Relaxed structures from a DFT study of In on As's site in InGaAs2 (P-4m2)

They can include metastable forms and reference structures, such as a clean host or a free molecule. Learned potentials proposed many of the starting structures, and made any amorphous part.

A periodic cell (As107Ga54In55), relaxed in HSE06:
216
Lattice="12.459 -12.459 0 12.459 12.459 0 0 0 17.7673" pbc="T T T"
In 8.321 -8.305 0.006
In 12.472 -8.304 0.005
In 16.599 -8.304 0.006
In 8.322 -4.164 0.018
In 20.749 -4.164 0.018
In 8.291 0.012 0.017
In 12.45 0.026 0.001
In 16.621 0.026 0.001
In 20.78 0.012 0.017
In 8.291 4.154 0.006
In 12.452 4.154 0
In 16.619 4.154 0
In 12.45 8.282 0.002
In 16.621 8.282 0.002
As 12.458 -10.452 1.511
As 12.455 -6.151 1.505
As 16.616 -6.151 1.505
As 4.154 2.007 1.511
As 8.345 -6.243 1.622
As 4.153 -2.098 1.583
As 8.306 -2.076 1.598
As 12.458 -2.052 1.582
As 16.613 -2.052 1.582
As 20.765 -2.076 1.598
As 8.268 2.091 1.621
As 12.446 2.093 1.608
As 16.624 2.093 1.608
As 20.803 2.091 1.621
As 8.266 6.216 1.622
As 12.446 6.215 1.609
As 16.625 6.215 1.609
As 12.459 10.361 1.583
Ga 14.535 -6.049 2.865
Ga 2.076 1.884 2.874
Ga 10.455 -10.392 2.957
Ga 6.255 -6.241 2.968
Ga 10.458 -6.225 2.957
Ga 18.613 -6.225 2.957
Ga 6.224 -2.089 2.956
Ga 10.388 -2.071 2.956
Ga 18.683 -2.071 2.956
Ga 14.535 -1.999 2.951
Ga 6.157 2.067 2.957
Ga 10.357 2.081 2.968
Ga 14.535 2.1 2.964
Ga 18.714 2.081 2.968
Ga 10.357 6.218 2.968
Ga 14.535 6.198 2.964
Ga 14.535 10.294 2.95
Ga 10.388 10.37 2.956
In 14.535 -8.309 4.025
As 6.236 -4.16 4.331
As 10.394 -4.15 4.325
As 18.677 -4.15 4.325
As 14.535 -4.047 4.3
As 2.076 -0.117 4.303
As 6.217 -0.008 4.325
As 10.376 0.001 4.331
As 14.535 0.047 4.334
As 18.695 0.001 4.331
As 22.854 -0.008 4.325
As 14.535 4.15 4.348
As 10.294 4.15 4.349
As 18.776 4.15 4.349
As 10.376 8.299 4.331
As 14.535 8.251 4.334
As 10.658 -8.308 4.355
As 5.953 4.151 4.355
In 8.467 -8.305 5.9
In 8.318 -4.151 5.919
In 20.753 -4.151 5.919
In 12.476 -4.127 5.904
In 16.595 -4.127 5.904
In 4.137 -0.028 5.906
In 8.294 -0.001 5.918
In 12.455 0.009 5.921
In 16.616 0.009 5.921
In 20.777 -0.001 5.918
In 8.145 4.154 5.9
In 12.418 4.153 5.914
In 16.653 4.153 5.914
In 12.455 8.296 5.922
In 16.616 8.296 5.922
In 12.475 12.431 5.906
In 12.67 -8.309 6.209
In 16.401 -8.309 6.209
As 8.331 -6.234 7.507
As 4.152 -2.089 7.521
As 8.306 -2.076 7.514
As 12.461 -2.065 7.52
As 16.61 -2.065 7.52
As 20.765 -2.076 7.514
As 8.28 2.082 7.505
As 12.452 2.084 7.513
As 16.619 2.084 7.513
As 20.791 2.082 7.505
As 8.281 6.225 7.507
As 12.452 6.222 7.514
As 16.618 6.222 7.514
As 12.46 10.37 7.522
As 12.472 -10.475 7.6
As 12.47 -6.14 7.596
As 16.601 -6.14 7.596
As 4.14 1.984 7.6
Ga 10.37 -6.212 8.918
Ga 18.701 -6.212 8.918
Ga 6.231 -2.092 8.883
Ga 10.381 -2.07 8.882
Ga 14.535 -2.062 8.889
Ga 18.69 -2.07 8.882
Ga 6.243 2.052 8.919
Ga 10.37 2.086 8.868
Ga 14.535 2.085 8.876
Ga 18.7 2.086 8.868
Ga 22.828 2.052 8.919
Ga 10.372 6.214 8.87
Ga 14.535 6.213 8.877
Ga 18.699 6.214 8.87
Ga 10.381 10.367 8.883
Ga 14.535 10.359 8.891
Ga 14.535 -6.176 8.967
Ga 2.076 2.011 8.973
As 6.237 -4.171 10.242
As 10.375 0.012 10.24
As 14.535 0.016 10.249
As 18.696 0.012 10.24
As 10.376 4.15 10.247
As 18.695 4.15 10.247
As 10.375 8.288 10.242
As 10.389 -8.309 10.256
As 14.535 -8.31 10.265
As 10.38 -4.134 10.268
As 14.535 -4.104 10.309
As 18.69 -4.134 10.268
As 2.076 -0.059 10.313
As 6.231 -0.025 10.269
As 22.84 -0.025 10.269
As 14.535 4.15 10.253
As 6.223 4.15 10.256
As 14.535 8.283 10.251
In 8.308 -8.305 11.844
In 8.302 -4.153 11.848
In 8.31 0.003 11.846
In 12.452 0.02 11.834
In 16.619 0.02 11.834
In 20.761 0.003 11.846
In 8.304 4.154 11.844
In 12.454 4.154 11.843
In 16.617 4.154 11.843
In 8.31 8.306 11.848
In 12.452 8.289 11.837
In 16.618 8.289 11.837
In 12.46 -8.305 11.858
In 12.445 -4.129 11.875
In 16.626 -4.129 11.875
In 4.168 -0.024 11.878
In 4.152 4.154 11.858
In 12.444 12.435 11.878
As 12.457 -10.387 13.443
As 8.306 -6.231 13.436
As 12.456 -6.223 13.443
As 16.614 -6.223 13.443
As 4.164 -2.109 13.45
As 8.304 -2.075 13.426
As 20.766 -2.075 13.426
As 12.448 -2.042 13.445
As 16.623 -2.042 13.445
As 4.155 2.072 13.443
As 8.306 2.08 13.436
As 12.455 2.085 13.443
As 16.616 2.085 13.443
As 20.765 2.08 13.436
As 8.306 6.228 13.436
As 12.455 6.224 13.443
As 16.616 6.224 13.443
As 12.448 10.35 13.45
Ga 10.38 -6.233 14.806
Ga 14.535 -6.224 14.806
Ga 6.247 -2.106 14.804
Ga 10.365 -2.052 14.799
Ga 18.706 -2.052 14.799
Ga 14.535 -2.049 14.795
Ga 2.076 2.065 14.807
Ga 6.232 2.073 14.806
Ga 10.376 2.08 14.809
Ga 14.535 2.08 14.806
Ga 18.695 2.08 14.809
Ga 22.838 2.073 14.806
Ga 6.232 6.225 14.806
Ga 10.376 6.22 14.809
Ga 14.535 6.219 14.806
Ga 18.695 6.22 14.809
Ga 14.535 10.35 14.799
Ga 10.365 10.353 14.804
As 10.355 -4.133 16.139
As 14.535 -4.126 16.143
As 18.715 -4.133 16.139
As 2.076 -0.03 16.147
As 6.254 -0.024 16.142
As 22.817 -0.024 16.142
As 10.391 -8.309 16.175
As 14.535 -8.308 16.164
As 6.245 -4.173 16.186
As 10.368 0.014 16.184
As 14.535 0.016 16.182
As 18.703 0.014 16.184
As 6.221 4.15 16.175
As 10.372 4.15 16.182
As 14.535 4.151 16.18
As 18.699 4.15 16.182
As 10.367 8.285 16.186
As 14.535 8.285 16.183
In 12.436 -4.09 17.701
In 16.635 -4.09 17.701
In 4.175 -0.055 17.706
In 12.437 12.403 17.706

A periodic cell (As107Ga54In55, charge +1, net moment 1 μB), relaxed in HSE06:
216
Lattice="12.459 -12.459 0 12.459 12.459 0 0 0 17.7673" pbc="T T T"
In 8.297 -8.288 0.026
In 12.468 -8.288 0.026
In 4.154 -4.149 0.006
In 8.301 -4.138 -0.002
In 12.464 -4.138 -0.002
In 16.612 -4.149 0.006
In 0.003 0.001 0.015
In 4.152 0 0.002
In 8.303 0.001 0
In 12.462 0.001 0
In 16.613 0 0.002
In 20.762 0.001 0.015
In 4.16 4.153 0.007
In 16.605 4.153 0.007
In 8.3 8.291 0.02
In 12.464 8.291 0.02
As 12.46 -10.378 1.6
As 8.301 -6.206 1.603
As 12.464 -6.206 1.603
As 16.607 -6.231 1.588
As 4.15 -2.073 1.595
As 8.303 -2.07 1.599
As 12.462 -2.07 1.599
As 16.615 -2.073 1.595
As 20.764 -2.081 1.597
As 4.149 2.074 1.595
As 8.302 2.072 1.596
As 12.463 2.072 1.596
As 16.616 2.074 1.595
As 20.764 2.081 1.6
As 8.298 6.206 1.595
As 12.467 6.206 1.595
As 16.617 6.228 1.588
As 12.46 10.378 1.598
Ga 10.382 6.2 2.948
Ga 10.382 -10.384 2.961
Ga 6.225 -6.217 2.963
Ga 10.382 -6.211 2.959
Ga 14.54 -6.217 2.963
Ga 6.225 -2.075 2.962
Ga 10.382 -2.074 2.961
Ga 14.54 -2.075 2.962
Ga 18.689 -2.082 2.963
Ga 2.076 2.071 2.964
Ga 6.224 2.066 2.961
Ga 10.382 2.066 2.959
Ga 14.541 2.066 2.961
Ga 18.689 2.07 2.964
Ga 6.216 6.204 2.952
Ga 14.549 6.204 2.952
Ga 10.382 10.367 2.959
Ga 14.535 10.377 2.963
As 10.382 -8.297 4.314
As 14.547 -8.302 4.318
As 18.667 -4.177 4.297
As 6.22 -4.145 4.335
As 10.382 -4.143 4.336
As 14.545 -4.145 4.335
As 2.068 -0.004 4.335
As 6.221 -0.004 4.333
As 10.383 -0.004 4.333
As 14.544 -0.004 4.333
As 18.697 -0.004 4.335
As 22.841 -0.007 4.32
As 6.219 4.136 4.331
As 10.382 4.134 4.33
As 14.546 4.136 4.331
As 18.677 4.157 4.318
As 10.382 8.276 4.302
As 14.557 8.282 4.297
In 8.301 -8.269 5.892
In 12.464 -8.269 5.891
In 8.299 -4.134 5.919
In 12.466 -4.134 5.919
In 16.623 -4.148 5.929
In 4.143 -0.001 5.924
In 8.301 -0.003 5.919
In 12.464 -0.003 5.919
In 16.622 -0.001 5.924
In 20.78 -0.02 5.925
In 4.147 4.147 5.931
In 8.299 4.127 5.916
In 12.466 4.127 5.916
In 16.618 4.147 5.931
In 8.286 8.243 5.861
In 12.479 8.243 5.861
In 16.601 8.311 5.929
In 12.444 12.439 5.925
As 20.76 -2.154 7.442
As 12.464 10.305 7.442
As 12.452 -10.357 7.487
As 8.304 -6.212 7.512
As 12.461 -6.212 7.511
As 16.613 -6.229 7.517
As 4.131 -2.069 7.529
As 8.298 -2.067 7.525
As 12.467 -2.067 7.525
As 16.634 -2.069 7.529
As 4.131 2.068 7.531
As 8.298 2.061 7.524
As 12.467 2.061 7.524
As 16.634 2.068 7.531
As 20.772 2.102 7.488
As 8.305 6.202 7.502
As 12.461 6.202 7.502
As 16.611 6.23 7.517
Ga 10.383 -10.119 8.844
Ga 10.383 10.181 8.798
Ga 14.501 -10.363 8.882
Ga 6.229 -6.22 8.878
Ga 14.536 -6.22 8.878
Ga 10.383 -6.127 8.868
Ga 6.214 -2.078 8.886
Ga 10.382 -2.051 8.884
Ga 14.551 -2.078 8.886
Ga 18.736 -2.116 8.861
Ga 10.382 2.047 8.883
Ga 6.215 2.069 8.886
Ga 14.55 2.069 8.886
Ga 18.723 2.096 8.882
Ga 10.383 6.135 8.863
Ga 6.235 6.21 8.873
Ga 14.53 6.21 8.873
Ga 14.488 10.343 8.86
In 22.841 -0.029 10.011
As 18.692 -4.171 10.246
As 1.913 -0.009 10.237
As 18.852 -0.009 10.238
As 10.382 8.181 10.222
As 14.532 8.288 10.246
As 14.536 -8.296 10.252
As 10.382 -8.153 10.269
As 6.225 -4.152 10.254
As 14.54 -4.151 10.254
As 10.382 -4.097 10.263
As 6.173 -0.004 10.259
As 10.382 -0.002 10.265
As 14.592 -0.004 10.259
As 6.227 4.145 10.252
As 10.382 4.099 10.255
As 14.538 4.145 10.252
As 18.688 4.163 10.252
In 8.296 -8.255 11.842
In 12.468 -8.255 11.842
In 16.613 -8.3 11.846
In 16.618 -4.156 11.842
In 8.3 -4.135 11.848
In 12.465 -4.135 11.848
In 4.063 0 11.838
In 8.279 0.004 11.842
In 12.486 0.004 11.842
In 16.701 0 11.838
In 8.305 4.146 11.843
In 12.46 4.146 11.843
In 16.611 4.159 11.846
In 8.317 8.272 11.816
In 12.448 8.272 11.816
In 16.606 8.303 11.842
In 12.481 -12.416 12.101
In 20.745 0.043 12.1
As 16.613 -6.226 13.441
As 4.137 -2.076 13.431
As 8.3 -2.064 13.442
As 12.464 -2.064 13.442
As 16.628 -2.076 13.432
As 4.139 2.077 13.433
As 8.302 2.074 13.439
As 12.463 2.074 13.439
As 16.626 2.077 13.433
As 8.307 6.223 13.442
As 12.458 6.222 13.441
As 16.611 6.233 13.441
As 12.456 -10.276 13.519
As 8.304 -6.202 13.454
As 12.461 -6.202 13.454
As 20.784 -2.144 13.478
As 20.768 2.183 13.519
As 12.44 10.314 13.478
Ga 6.223 -6.217 14.813
Ga 10.383 -6.212 14.817
Ga 14.542 -6.217 14.813
Ga 2.091 -2.09 14.829
Ga 6.224 -2.068 14.802
Ga 10.382 -2.068 14.805
Ga 14.541 -2.068 14.802
Ga 18.674 -2.09 14.829
Ga 2.105 2.1 14.85
Ga 6.226 2.067 14.8
Ga 10.382 2.067 14.803
Ga 14.539 2.067 14.8
Ga 18.66 2.1 14.849
Ga 6.23 6.219 14.806
Ga 10.383 6.215 14.808
Ga 14.535 6.219 14.806
Ga 10.382 -10.347 14.884
Ga 10.382 10.355 14.866
As 10.383 -8.268 16.218
As 14.539 -8.283 16.195
As 18.692 -4.168 16.184
As 6.222 -4.14 16.173
As 10.382 -4.138 16.179
As 14.543 -4.14 16.173
As 2.07 0 16.176
As 6.224 0 16.173
As 10.383 0 16.177
As 14.541 0 16.173
As 18.695 0 16.176
As 22.841 0 16.191
As 6.224 4.142 16.168
As 10.383 4.14 16.171
As 14.541 4.142 16.168
As 18.685 4.176 16.195
As 10.383 8.276 16.205
As 14.532 8.29 16.184
In 8.303 4.14 17.76
In 12.462 4.14 17.76

A periodic cell (As107Ga54In55, charge +1, net moment 1 μB), relaxed in HSE06:
216
Lattice="12.459 -12.459 0 12.459 12.459 0 0 0 17.7673" pbc="T T T"
In 8.316 -8.308 0.001
In 12.474 -8.327 0.003
In 8.312 -4.16 0.009
In 8.295 0.004 0.006
In 20.776 0.004 0.006
In 4.138 4.132 0.003
In 8.296 4.151 0.001
In 8.299 8.299 0.009
As 12.454 -10.461 1.52
As 4.158 1.998 1.52
As 8.328 -6.238 1.608
As 12.466 -6.205 1.565
As 16.604 -6.205 1.565
As 4.154 -2.105 1.579
As 8.305 -2.077 1.594
As 12.457 -2.06 1.589
As 16.614 -2.06 1.589
As 20.766 -2.077 1.594
As 8.284 2.083 1.606
As 12.451 2.085 1.603
As 16.62 2.085 1.603
As 20.787 2.083 1.606
As 8.284 6.22 1.608
As 12.451 6.214 1.601
As 16.62 6.214 1.601
As 12.457 10.354 1.579
Ga 10.43 -10.423 2.938
Ga 14.535 -5.967 2.922
Ga 14.535 -1.974 2.945
Ga 2.076 1.873 2.877
Ga 6.182 2.036 2.938
Ga 14.535 10.286 2.94
Ga 6.243 -6.238 2.964
Ga 10.417 -6.211 2.959
Ga 18.654 -6.211 2.959
Ga 6.224 -2.096 2.951
Ga 10.381 -2.068 2.956
Ga 18.689 -2.068 2.956
Ga 10.367 2.074 2.963
Ga 14.535 2.101 2.961
Ga 18.704 2.074 2.963
Ga 10.368 6.221 2.964
Ga 14.535 6.199 2.96
Ga 10.388 10.362 2.951
In 14.535 -8.336 4.089
As 10.545 -8.316 4.315
As 6.232 -4.162 4.33
As 10.382 -4.144 4.329
As 18.688 -4.144 4.329
As 14.535 -4 4.346
As 2.076 -0.128 4.299
As 6.226 -0.019 4.323
As 10.378 0.001 4.331
As 18.693 0.001 4.331
As 22.845 -0.019 4.323
As 14.535 0.055 4.341
As 6.067 4.143 4.314
As 10.326 4.149 4.336
As 18.744 4.149 4.336
As 14.535 4.151 4.342
As 10.38 8.297 4.33
As 14.535 8.251 4.332
In 8.395 -8.306 5.916
In 8.305 -4.148 5.923
In 12.45 -4.102 5.919
In 16.621 -4.102 5.919
In 20.766 -4.148 5.923
In 4.142 -0.035 5.893
In 8.3 -0.004 5.919
In 12.453 0.018 5.925
In 16.618 0.018 5.925
In 20.771 -0.004 5.919
In 8.217 4.153 5.916
In 12.432 4.156 5.92
In 16.639 4.156 5.92
In 12.458 8.298 5.921
In 16.613 8.298 5.921
In 12.47 12.424 5.893
In 12.436 -8.263 6.178
In 16.635 -8.263 6.178
As 8.32 -6.229 7.511
As 4.152 -2.084 7.519
As 8.305 -2.074 7.518
As 20.766 -2.074 7.518
As 12.457 -2.049 7.532
As 16.614 -2.049 7.532
As 8.29 2.077 7.509
As 12.453 2.088 7.519
As 16.617 2.088 7.519
As 20.781 2.077 7.509
As 8.291 6.23 7.511
As 12.455 6.227 7.516
As 16.616 6.227 7.516
As 12.46 10.375 7.519
As 12.478 -10.451 7.555
As 12.462 -6.124 7.596
As 16.609 -6.124 7.596
As 4.134 2.008 7.555
Ga 10.354 -6.207 8.927
Ga 6.229 -2.088 8.883
Ga 10.376 -2.065 8.89
Ga 14.535 -2.06 8.894
Ga 18.694 -2.065 8.89
Ga 2.076 2.049 8.943
Ga 6.244 2.062 8.907
Ga 10.376 2.085 8.88
Ga 14.535 2.084 8.883
Ga 18.694 2.085 8.88
Ga 22.826 2.062 8.907
Ga 10.379 6.219 8.878
Ga 14.535 6.219 8.88
Ga 18.692 6.219 8.878
Ga 6.258 6.252 8.927
Ga 10.382 10.371 8.883
Ga 14.535 10.367 8.885
Ga 14.535 -6.195 8.961
As 6.235 -4.165 10.245
As 10.377 8.294 10.245
As 14.535 8.293 10.249
As 10.389 -8.307 10.254
As 14.535 -8.307 10.268
As 10.379 -4.131 10.272
As 14.535 -4.116 10.295
As 18.692 -4.131 10.272
As 2.076 -0.031 10.282
As 6.226 -0.016 10.261
As 10.375 0.012 10.251
As 14.535 0.014 10.256
As 18.696 0.012 10.251
As 22.845 -0.016 10.261
As 6.223 4.152 10.254
As 10.377 4.152 10.251
As 14.535 4.153 10.254
As 18.694 4.152 10.251
In 8.307 -8.306 11.847
In 12.454 0.014 11.843
In 16.617 0.014 11.843
In 8.305 4.153 11.847
In 12.456 4.153 11.844
In 16.615 4.153 11.844
In 12.456 8.292 11.837
In 16.615 8.292 11.837
In 12.456 -8.306 11.86
In 8.299 -4.154 11.852
In 12.45 -4.136 11.871
In 16.621 -4.136 11.871
In 4.158 -0.015 11.865
In 8.306 0.003 11.851
In 20.764 0.003 11.851
In 4.156 4.153 11.86
In 8.313 8.305 11.852
In 12.454 12.444 11.865
As 12.458 -10.387 13.442
As 8.31 -6.233 13.44
As 12.458 -6.225 13.444
As 16.613 -6.225 13.444
As 4.161 -2.1 13.44
As 8.31 -2.079 13.433
As 12.454 -2.054 13.448
As 16.616 -2.054 13.448
As 20.76 -2.079 13.433
As 4.154 2.072 13.442
As 8.302 2.08 13.44
As 12.456 2.082 13.443
As 16.615 2.082 13.443
As 20.768 2.08 13.44
As 8.302 6.226 13.44
As 12.455 6.224 13.441
As 16.616 6.224 13.441
As 12.451 10.359 13.44
Ga 10.383 -6.236 14.809
Ga 14.535 -6.232 14.806
Ga 6.243 -2.103 14.797
Ga 10.378 -2.065 14.808
Ga 14.535 -2.059 14.804
Ga 18.693 -2.065 14.808
Ga 2.076 2.06 14.804
Ga 6.229 2.07 14.808
Ga 10.378 2.077 14.807
Ga 14.535 2.078 14.806
Ga 18.693 2.077 14.807
Ga 22.842 2.07 14.808
Ga 6.229 6.223 14.809
Ga 10.377 6.218 14.805
Ga 14.535 6.218 14.803
Ga 18.694 6.218 14.805
Ga 10.369 10.356 14.797
Ga 14.535 10.352 14.793
As 2.076 -0.031 16.147
As 6.251 -0.025 16.142
As 22.82 -0.025 16.142
As 10.392 -8.31 16.18
As 14.535 -8.314 16.165
As 6.24 -4.171 16.176
As 10.371 -4.149 16.163
As 14.535 -4.144 16.159
As 18.699 -4.149 16.163
As 10.373 0.007 16.179
As 14.535 0.009 16.181
As 18.698 0.007 16.179
As 6.22 4.149 16.18
As 10.374 4.148 16.178
As 14.535 4.148 16.177
As 18.697 4.148 16.178
As 10.372 8.288 16.176
As 14.535 8.286 16.175
In 12.454 -4.117 17.736
In 16.617 -4.117 17.736
In 4.173 -0.064 17.706
In 12.439 12.395 17.706
In 12.451 0.018 17.764
In 16.619 0.018 17.764
In 12.453 4.149 17.764
In 16.617 4.149 17.764
In 12.452 8.279 17.76
In 16.619 8.279 17.76
